Relaxed structures: amorphous Bi68Ta14Ti11Nb7 oxide

A learned potential made each cell by melting and quenching, and DFT then relaxed it at 0 K.

A cell of the glass, with its volume free (Bi24Nb3O64Ta5Ti4), relaxed in r2SCAN+rVV10:
100
Lattice="11.5483 0 0 0 11.5483 0 0 0 11.5483" pbc="T T T"
Bi 3.248 4.391 0.045
O 10.304 4.371 0.292
O 1.456 8.898 0.325
Ta 8.978 2.651 0.698
O 1.359 5.987 0.947
O 5.445 4.557 1.045
Bi 9.136 6.45 0.953
O 8.3 8.69 1.049
Bi 10.912 9.492 0.989
Bi 6.123 0.885 1.301
O 1.752 3.274 1.312
Bi 1.915 1.095 1.426
O 7.941 4.193 1.375
O 0.219 11.345 1.811
O 8.055 1.418 1.914
O 10.446 2.378 1.883
O 3.694 9.619 2.028
Bi 0.059 4.298 2.085
O 6.448 10.315 2.263
O 11.515 7.852 2.653
Bi 2.032 7.294 2.752
O 9.564 10.197 2.882
Bi 6.248 4.645 3.007
Nb 7.943 9.238 3.041
O 5.514 2.637 3.231
Ti 4.877 9.747 3.369
Bi 10.604 0.656 3.488
O 1.159 1.642 3.451
O 4.327 5.547 3.516
O 8.646 7.588 3.51
O 6.118 8.279 3.633
O 1.513 5.345 3.667
O 4.91 11.388 4.157
Bi 3.214 3.849 4.291
Bi 10.648 8.327 4.639
O 0.097 10.653 4.844
Bi 2.357 0.23 4.891
O 3.855 8.787 4.851
O 7.901 10.081 4.88
O 1.276 7.511 4.967
Bi 5.767 1.652 5.155
O 0.102 3.749 5.346
O 10.54 6.191 5.272
Ti 0.696 5.551 5.446
Bi 5.302 7.308 5.359
O 3.745 1.733 5.713
O 5.296 3.961 5.728
O 2.548 4.89 5.979
O 10.208 1.071 6.092
O 1.06 1.146 6.417
Bi 8.677 5.799 6.59
Ti 7.897 9.759 6.629
O 6.113 8.809 6.721
O 2.114 10.464 6.679
Ta 11.176 2.563 6.784
O 8.734 8.059 6.801
Bi 2.08 8.339 6.796
Nb 11.403 10.972 6.78
O 0.027 8.938 6.983
O 9.757 3.88 7.258
O 0.896 6.081 7.378
Bi 4.798 10.532 7.362
O 9.568 10.463 7.364
O 6.91 11.143 7.507
Nb 5.457 4.274 7.615
O 6.574 5.772 7.563
O 6.516 2.825 7.928
O 1.109 3.328 7.898
O 3.921 6.008 7.944
Ta 2.284 4.862 7.981
O 3.71 3.417 8.166
O 9.41 6.193 8.541
O 0.452 11.209 8.597
O 10.638 1.936 8.677
Bi 9.823 8.41 8.814
O 4.152 9.152 8.837
O 4.937 0.594 9.048
Bi 2.998 1.594 9.078
Bi 7.093 1.091 9.268
Bi 10.294 4.359 9.396
Bi 5.226 7.299 9.385
O 7.82 8.917 9.563
O 5.415 4.708 9.846
O 1.957 4.996 9.876
Ta 11.011 0.554 9.999
O 8.419 3.745 10.245
O 10.32 10.408 10.519
Bi 1.157 7.094 10.67
O 3.45 7.391 10.81
O 9.507 1.384 10.944
O 0.935 1.106 10.982
O 3.517 2.363 10.957
Ta 6.759 4.435 11.12
O 10.432 7.337 11.055
O 6.903 11.215 11.15
O 7.48 6.204 11.163
Ti 7.265 9.417 11.195
O 6.775 2.384 11.315
O 5.643 8.674 11.317
Bi 3.586 9.498 11.345

A cell of the glass, with its volume free (Bi25Nb2O63Ta5Ti4), relaxed in r2SCAN+rVV10:
99
Lattice="11.4759 0 0 0 11.4759 0 0 0 11.4759" pbc="T T T"
Bi 0.766 7.588 0.087
Nb 8.057 4.104 0.197
O 6.102 3.969 0.377
O 7.783 9.154 0.599
Bi 0.394 4.139 1.032
O 9.772 4.689 1.007
O 8.369 2.477 1.14
Bi 7.369 0.56 1.223
O 7.483 5.618 1.38
O 5.316 1.248 1.51
O 10.537 9.113 1.477
O 0.29 6.279 1.827
O 5.166 6.852 1.789
O 1.188 11.299 1.793
O 4.073 4.015 1.857
Bi 3.185 10.349 1.948
Ta 5.621 4.982 2.146
Bi 9.485 6.589 2.154
O 11.44 2.882 2.672
O 1.734 8.833 2.81
Bi 6.3 8.672 3.026
Bi 11.404 9.89 3.191
O 8.041 0.748 3.26
O 6.73 3.856 3.296
Bi 3.189 7.006 3.388
Bi 9.314 2.964 3.509
Bi 4.714 2.048 3.62
O 3.222 0.204 3.703
O 9.775 5.2 3.78
O 4.886 5.587 4.013
O 4.379 8.669 3.998
Bi 1.168 1.448 4.069
O 7.43 7.192 4.068
O 2.597 2.974 4.319
O 10.075 8.31 4.349
O 7.433 9.672 4.614
O 5.559 0.398 4.852
O 10.624 1.794 5.098
Bi 6.716 4.885 5.245
Bi 11.115 6.192 5.242
Bi 7.595 0.207 5.316
O 2.381 6.817 5.404
Ta 8.515 8.164 5.51
O 5.265 3.303 5.614
O 8.711 3.422 5.697
Bi 3.383 4.345 5.846
Bi 3.796 10.685 5.754
O 2.108 0.69 6.076
O 0.047 4.346 6.284
O 9.284 6.579 6.293
Ti 10.386 2.988 6.517
O 1.817 9.344 6.527
O 8.92 9.586 6.784
O 7.047 7.796 6.886
O 5.246 5.548 7.224
Ta 2.214 7.504 7.191
O 6.209 10.524 7.22
O 0.302 7.283 7.424
O 4.109 8.197 7.361
O 6.956 1.856 7.542
O 4.079 0.53 7.746
O 0.311 1.943 7.693
O 2.933 3.163 7.667
Ti 5.566 7.286 7.849
Ta 2.164 1.362 7.902
O 2.669 5.783 7.985
Bi 0.275 9.623 8.133
O 9.558 3.31 8.205
Ti 7.629 9.562 8.223
Bi 7.352 3.846 8.337
Nb 5.977 0.577 8.427
O 1.636 11.164 8.823
Ti 4.134 4.929 8.994
O 1.976 8.443 9.096
O 7.661 11.157 9.109
Bi 1.141 4.017 9.169
O 6.254 8.61 9.174
O 5.289 3.492 9.269
Bi 9.897 6.545 9.266
O 8.999 8.86 9.445
Bi 9.717 1.655 9.606
O 5.064 6.399 9.578
Bi 3.704 9.776 9.638
O 2.159 1.971 9.841
O 7.871 2.696 10.138
O 8.27 5.278 10.086
O 5.391 0.726 10.187
O 2.978 4.533 10.333
O 0.292 5.849 10.262
O 11.428 9.682 10.478
O 11.052 2.919 10.696
Bi 0.886 0.255 11.045
Bi 4.44 2.528 11.225
O 10.071 7.443 11.237
Bi 6.137 7.582 11.178
Ta 9.463 9.498 11.281
O 2.787 10.869 11.253
O 4.389 8.741 11.397
O 9.468 11.37 11.412

A cell of the glass, with its volume free (Bi24Nb3O64Ta5Ti4), relaxed in r2SCAN+rVV10:
100
Lattice="11.5458 0 0 0 11.5458 0 0 0 11.5458" pbc="T T T"
Bi 5.515 3.154 0.083
O 2.68 10.862 0.142
Bi 0.436 11.375 0.164
O 5.313 1.02 0.351
O 11.272 1.828 0.462
O 2.829 2.022 0.46
Bi 9.084 2.47 0.648
O 10.446 4.526 0.616
O 5.74 6.755 0.599
O 2.768 7.905 0.57
Bi 1.176 3.532 0.677
O 4.987 9.828 0.732
Ta 6.417 11.019 0.661
O 8.865 7.151 0.885
O 7.396 4.168 0.958
O 8.148 0.497 1.211
O 7.755 9.551 1.202
Bi 3.796 6.268 1.582
Bi 3.351 0.773 2.113
O 10.408 10.635 2.06
O 1.319 0.194 2.183
Bi 7.152 7.549 2.171
O 6.136 2.494 2.528
Bi 10.27 5.176 2.674
Nb 8.697 10.675 2.692
O 6.434 11.038 2.837
O 9.107 3.291 2.853
O 1.748 5.421 2.881
Nb 6.994 4.239 2.961
O 5.534 5.283 3.049
O 8.194 5.819 3.098
O 0.154 3.392 3.209
O 2.961 2.655 3.319
O 3.957 7.692 3.285
O 8.716 9.004 3.605
O 8.774 0.41 4.112
Ta 1.855 3.938 4.058
Bi 0.302 11.261 4.077
Bi 6.66 1.202 4.198
Bi 4.666 9.445 4.355
Bi 2.044 7.349 4.512
O 0.236 9.149 4.468
Bi 10.178 7.755 4.718
O 2.299 11.098 4.831
Bi 10.289 2.672 4.879
O 7.124 3.674 4.851
O 9.845 4.758 5.193
O 6.377 8.479 5.219
O 2.606 5.238 5.402
O 0.775 3.459 5.622
O 5.232 11.458 5.618
O 3.319 8.546 5.88
O 0.458 6.705 6.068
O 7.899 6.259 6.175
Bi 5.833 4.555 6.33
O 4.987 2.623 6.471
O 9.434 8.55 6.486
O 0.031 0.12 6.574
Ti 7.393 8.064 6.613
Ti 1.192 5.054 6.855
Bi 1.898 10.715 6.911
O 9.272 2.881 7.015
Ta 9.12 4.92 6.999
Ta 5.023 0.843 7.175
Bi 9.549 10.867 7.412
O 3.116 0.829 7.538
O 11.074 4.706 7.601
O 7.514 9.789 7.617
O 6.859 1.294 7.738
O 7.389 4.241 7.849
O 2.04 3.634 7.872
O 6.128 7.722 7.9
Bi 3.583 7.745 8.168
O 1.94 6.104 8.348
O 9.332 6.34 8.324
Bi 11.099 7.644 8.378
O 5.108 10.81 8.425
Nb 8.131 2.329 8.712
Bi 0.028 2.6 8.667
O 4.421 5.701 8.896
O 10.353 9.639 8.929
O 9.323 0.911 9.001
Ti 6.399 9.614 9.044
Ta 2.911 4.541 9.408
O 2.502 9.115 9.534
O 4.091 3.019 9.619
O 9.599 3.493 9.64
O 1.168 0.872 9.81
Bi 6.236 6.608 10.018
O 7.7 8.274 10
O 4.962 8.407 9.978
Bi 3.277 0.874 10.059
O 1.046 3.835 10.118
O 7.089 2.554 10.274
O 6.966 10.758 10.41
O 10.692 7.186 10.479
Bi 9.256 5.559 10.677
Bi 9.342 8.908 11.159
Ti 3.453 9.175 11.152
O 2.987 4.967 11.254

A cell of the glass, with its volume free (Bi25Nb2O63Ta5Ti4), relaxed in r2SCAN+rVV10:
99
Lattice="11.621 0 0 0 11.621 0 0 0 11.621" pbc="T T T"
Bi 4.14 5.423 0.386
O 8.346 8.118 0.375
O 2.859 10.081 0.48
O 5.07 1.03 0.616
O 5.419 9.391 0.598
O 0.44 11.541 0.638
O 7.86 2.979 0.654
O 6.085 6.136 0.658
O 0.923 2.84 1.046
O 7.615 11.445 1.016
Bi 9.854 11.119 1.085
O 8.561 5.533 1.586
Bi 10.143 3.926 1.715
Bi 1.946 7.997 1.676
O 2.675 0.885 1.828
O 4.054 3.586 1.95
Bi 4.257 11.026 2.032
Ta 0.81 1.333 2.128
O 3.132 6.271 2.203
Bi 7.37 7.158 2.246
O 10.411 1.173 2.269
Bi 5.861 2.589 2.421
O 11.543 5.471 2.364
Bi 2.137 4.402 3.078
O 2.687 9.417 3.148
O 0.714 7.857 3.471
O 5.094 0.958 3.591
O 6.271 5.658 3.553
O 0.881 2.277 3.743
O 9.271 7.857 3.665
O 0.501 11.207 3.661
O 8.183 1.646 4.111
O 9.459 4.231 4.053
Bi 7.195 11.277 4.101
Bi 10.959 6.33 4.274
Ti 1.103 9.564 4.287
O 6.187 3.219 4.647
O 3.75 4.835 4.667
O 9.276 10.804 4.705
Bi 10.748 0.805 4.856
O 1.252 5.192 5.035
Nb 8.254 3.274 5.056
Ta 5.624 5.135 5.183
O 7.287 9.222 5.213
Nb 9.072 8.814 5.332
O 11.177 9.066 5.334
Bi 3.845 8.224 5.443
O 2.101 9.556 5.813
O 6.366 0.266 5.969
Bi 4.795 1.827 5.975
O 5.741 6.805 6.066
O 7.329 4.641 6.183
O 9.166 7.063 6.219
Ta 2.503 4.779 6.424
O 2.284 2.906 6.54
O 9.011 2.758 6.679
O 11.462 0.011 6.786
O 3.008 6.796 6.771
O 4.467 4.436 6.947
O 4.888 9.11 7.051
O 9.554 9.227 7.4
Bi 0.132 9.612 7.398
O 4.03 0.313 7.475
O 5.995 2.524 7.847
Bi 5.771 10.829 7.833
Ti 7.981 3.968 7.978
O 1.393 5.128 7.968
Ti 9.177 7.366 8.055
Bi 2.037 1.303 8.185
Bi 5.588 7.167 8.242
O 9.181 5.313 8.257
O 6.552 5.015 8.72
Bi 10.105 0.93 8.813
O 7.6 7.748 8.794
Ta 4.931 3.793 8.885
O 0.06 2.291 9.082
O 3.347 2.739 9.131
Bi 2.181 6.811 9.186
Bi 11.164 4.478 9.306
O 10.575 7.358 9.282
O 8.497 2.876 9.364
O 3.924 5.476 9.409
O 0.012 10.987 9.392
O 5.351 9.255 9.624
O 2.54 9.534 9.644
O 2.387 0.55 10.367
O 5.508 3.487 10.704
O 0.877 5.865 10.666
Ta 1.278 10.549 10.786
O 9.451 0.617 10.898
Ti 3.977 9.143 10.853
Bi 7.288 1.413 11.011
Bi 7.197 9.624 11.097
O 10.066 4.773 11.232
Bi 7.703 4.886 11.199
O 3.471 7.454 11.168
Bi 10.747 7.103 11.414
O 0.354 8.96 11.366
Bi 3.256 2.134 11.585

A cell of the glass, with its volume free (Bi24Nb3O64Ta5Ti4), relaxed in r2SCAN+rVV10:
100
Lattice="11.5384 0 0 0 11.5384 0 0 0 11.5384" pbc="T T T"
O 0.492 3.994 0.119
Bi 9.988 3.023 0.379
O 2.239 9.818 0.417
O 4.504 2.135 0.682
O 11.337 10.14 0.817
O 7.536 1.826 1.04
Bi 4.585 9.895 0.96
O 11.079 1.428 1.074
O 8.178 9.507 1.076
Bi 2.388 2.654 1.197
O 6.059 8.211 1.208
Bi 5.453 5.855 1.316
Bi 9.606 11.253 1.476
O 7.643 6.474 1.605
O 3.246 4.595 1.71
O 3.677 7.386 1.729
Bi 1.786 6.361 1.89
Ta 6.022 1.868 2.05
O 9.809 7.732 2.124
Ta 1.288 10.171 2.123
O 5.33 11.531 2.248
O 2.078 0.45 2.31
O 5.824 3.768 2.435
Ta 7.74 8.292 2.513
Bi 9.345 5.56 2.724
O 1.142 8.361 2.787
O 3.222 9.92 2.944
O 4.155 1.947 3.423
O 11.435 10.65 3.41
O 9.863 2.504 3.463
O 5.432 6.165 3.528
O 11.381 6.009 3.63
O 8.668 9.68 3.648
O 6.213 8.826 3.702
Nb 3.629 0.142 3.792
O 6.964 1.596 3.799
Bi 0.359 1.726 3.857
Bi 4.165 4.149 3.934
O 2.559 6.078 3.855
Bi 10.705 8.42 3.99
O 1.364 3.652 4.111
O 8.455 7.031 4.054
Bi 4.018 7.841 4.063
O 8.028 4.455 4.189
Ti 8.338 2.678 4.363
O 2.238 0.519 4.999
Bi 6.973 10.346 5.008
O 4.752 10.853 5.018
Ta 1.01 5.39 5.067
Bi 6.857 6.015 5.399
O 1.109 7.247 5.69
O 5.614 4.065 5.784
O 4.789 6.88 5.989
O 0.101 1.916 6.148
O 8.5 2.362 6.142
O 2.473 4.801 6.343
O 11.137 4.936 6.261
O 7.32 8.653 6.295
Bi 0.12 11.103 6.641
O 10.066 8.398 6.696
Bi 2.353 2.228 6.894
Bi 6.406 2.379 6.974
Bi 3.228 9.859 7.42
Bi 10.505 3.31 7.522
Bi 4.037 5.617 7.501
O 1.939 0.225 7.708
Bi 0.31 7.382 7.671
Ta 8.485 8.262 7.735
O 0.913 9.431 7.823
O 5.264 10.758 7.752
O 7.709 6.551 8.037
O 7.215 3.929 8.118
O 2.953 7.434 8.088
O 10.463 0.101 8.248
O 4.207 2.785 8.333
O 1.016 3.083 8.391
O 7.547 0.831 8.619
O 7.78 9.664 8.81
Ti 6.293 11.03 9.122
O 11.275 5.176 9.349
O 9.786 7.854 9.292
Ti 9.223 0.707 9.415
Nb 7.051 5.242 9.484
O 3.058 9.751 9.518
O 9.85 2.367 9.886
Ti 1.26 4.165 9.944
O 2.522 5.406 9.893
O 5.278 0.856 10.007
O 5.883 6.633 10.058
Nb 4.57 2.529 10.198
Bi 3.108 7.578 10.214
Bi 0.937 10.141 10.241
O 0.921 7.924 10.313
O 5.808 3.947 10.418
O 8.537 5.357 10.523
O 2.633 2.735 10.559
O 5.896 9.87 10.578
Bi 10.543 6.591 10.762
Bi 7.376 8.397 10.881
O 9.197 11.296 10.877

A cell of the glass, with its volume free (Bi25Nb2O63Ta5Ti4), relaxed in r2SCAN+rVV10:
99
Lattice="11.6881 0 0 0 11.6881 0 0 0 11.6881" pbc="T T T"
O 5.229 10.657 0.004
Nb 11.535 9.344 0.059
O 0.094 11.215 0.22
Bi 3.759 2.623 0.435
Bi 3.601 9.199 0.409
O 1.298 8.289 0.515
O 3.669 6.452 0.604
O 6.043 1.593 0.714
O 9.521 5.642 1.038
Bi 9.625 0.734 1.082
O 9.813 2.91 1.128
Ta 6.46 11.451 1.123
O 10.155 8.932 1.189
Bi 1.775 5.929 1.477
O 4.99 4.064 1.603
O 2.258 3.84 1.691
O 2.732 10.451 1.856
Bi 5.151 6.18 2.107
Bi 0.933 2.241 2.165
O 7.237 9.894 2.23
O 3.123 1.521 2.259
O 4.707 8.568 2.334
O 7.621 4.123 2.443
Ta 9.509 4.403 2.445
O 7.922 0.87 2.469
Bi 8.662 7.775 2.685
O 5.296 11.505 2.712
Bi 6.179 2.644 2.833
O 11.397 4.167 3.025
O 10.457 0.093 3.057
Ti 3.357 11.542 3.146
O 3.482 5.937 3.377
Bi 0.082 10.06 3.418
Nb 5.879 9.498 3.566
O 9.37 5.896 3.771
O 1.595 11.644 3.847
O 9.391 2.79 4.079
O 6.744 7.945 4.061
O 10.024 8.545 4.127
O 1.124 2.499 4.482
O 4.235 10.263 4.548
Bi 8.832 0.733 4.552
Bi 3.115 3.738 4.711
O 3.831 1.076 4.83
O 1.356 8.359 4.801
O 5.391 3.794 4.947
O 6.689 1.549 5.088
O 6.663 10.604 5.131
Bi 11.033 3.528 5.226
Bi 10.819 6.795 5.3
Bi 3.113 7.146 5.275
O 0.01 10.571 5.529
O 2.013 5.405 5.584
Ta 5.254 0.158 5.65
Bi 1.287 0.736 5.864
O 10.914 1.546 6.163
Ta 6.494 3.194 6.404
O 7.297 4.903 6.39
Ti 0.88 9.16 6.489
O 2.744 2.942 6.899
O 9.749 5.684 6.854
O 11.046 8.323 6.936
O 8.028 7.883 6.967
O 5.362 1.562 7.143
O 8.164 2.412 7.067
O 2.137 7.887 7.167
O 4.623 10.878 7.205
Bi 5.895 8.727 7.453
Ta 8.103 6.059 7.717
O 1.717 10.403 7.68
O 5.341 3.818 7.89
Ti 3.914 2.404 8.121
O 6.077 6.692 8.182
Bi 9.773 2.004 8.323
Bi 9.339 9.077 8.342
O 9.069 11.686 8.486
Ti 3.314 10.595 8.573
O 3.185 0.835 8.849
O 3.152 5.795 8.849
O 0.422 6.199 8.804
O 4.133 8.983 8.95
O 7.152 9.691 8.88
O 7.614 4.82 9.158
O 9.085 7.088 9.235
Bi 2.082 7.594 9.249
Bi 1.533 4.347 9.319
Bi 7.2 0.137 9.525
Bi 5.217 5.243 9.492
O 3.628 3.38 9.716
O 11.183 9.02 9.971
O 8.507 1.987 10.132
O 10.225 4.292 10.093
Bi 1.121 0.476 10.168
O 2.473 10.543 10.381
Bi 10.728 6.303 10.532
Bi 8.371 3.897 11.045
O 1.229 5.359 11.165
O 1.588 1.974 11.502
O 7.932 11.267 11.496
